Relaxed crystal structures

Mg3CuZn2Sn3 (P3m1), relaxed in r2SCAN:
{"group": "P3m1", "cell": {"a": 4.448, "c": 10.949}, "sites": [["Mg", "1a", 0, 0, 0.005], ["Cu", "1a", 0, 0, 0.2433], ["Sn", "1a", 0, 0, 0.4849], ["Mg", "1c", "2/3", "1/3", 0.3149], ["Zn", "1c", "2/3", "1/3", 0.5729], ["Sn", "1c", "2/3", "1/3", 0.8258], ["Mg", "1b", "1/3", "2/3", 0.6587], ["Zn", "1b", "1/3", "2/3", 0.9114], ["Sn", "1b", "1/3", "2/3", 0.1643]]}

Mg12Cu4Zn8Sn12N (P3m1), no spin, relaxed in r2SCAN:
{"group": "P3m1", "cell": {"a": 8.819, "c": 11.357}, "sites": [["Mg", "1a", 0, 0, 0.966], ["Mg", "3d", 0.5025, 0.4975, 0.0044], ["Cu", "1a", 0, 0, 0.1822], ["Cu", "3d", 0.5014, 0.4986, 0.2392], ["Sn", "1a", 0, 0, 0.5376], ["Sn", "3d", 0.5022, 0.4978, 0.4738], ["Mg", "1b", "1/3", "2/3", 0.3093], ["Mg", "3d", 0.8608, 0.1392, 0.3212], ["Zn", "1b", "1/3", "2/3", 0.5558], ["Zn", "3d", 0.8272, 0.1728, 0.577], ["Sn", "1b", "1/3", "2/3", 0.8077], ["Sn", "3d", 0.8295, 0.1705, 0.8236], ["Mg", "1c", "2/3", "1/3", 0.6701], ["Mg", "3d", 0.1738, 0.8262, 0.6549], ["Zn", "1c", "2/3", "1/3", 0.9191], ["Zn", "3d", 0.1719, 0.8281, 0.8997], ["Sn", "1c", "2/3", "1/3", 0.1729], ["Sn", "3d", 0.1718, 0.8282, 0.1437], ["N", "1a", 0, 0, 0.3549]]}

Sc16Mg32Cu16N (P4/mmm), no spin, relaxed in r2SCAN:
{"group": "P4/mmm", "cell": {"a": 8.982, "c": 15.472}, "sites": [["N", "1a", 0, 0, 0], ["Mg", "2g", 0, 0, 0.1395], ["Mg", "4i", 0, 0.5, 0.1454], ["Mg", "2h", 0.5, 0.5, 0.1472], ["Sc", "2g", 0, 0, 0.3439], ["Sc", "4i", 0, 0.5, 0.3475], ["Sc", "2h", 0.5, 0.5, 0.3501], ["Sc", "8r", 0.2547, 0.2547, 0.1524], ["Mg", "8r", 0.2486, 0.2486, 0.3532], ["Mg", "4l", 0.2403, 0, 0], ["Mg", "4n", 0.2492, 0.5, 0], ["Mg", "4m", 0.2481, 0, 0.5], ["Mg", "4o", 0.2489, 0.5, 0.5], ["Cu", "8s", 0.2484, 0, 0.2449], ["Cu", "8t", 0.2506, 0.5, 0.2516]]}
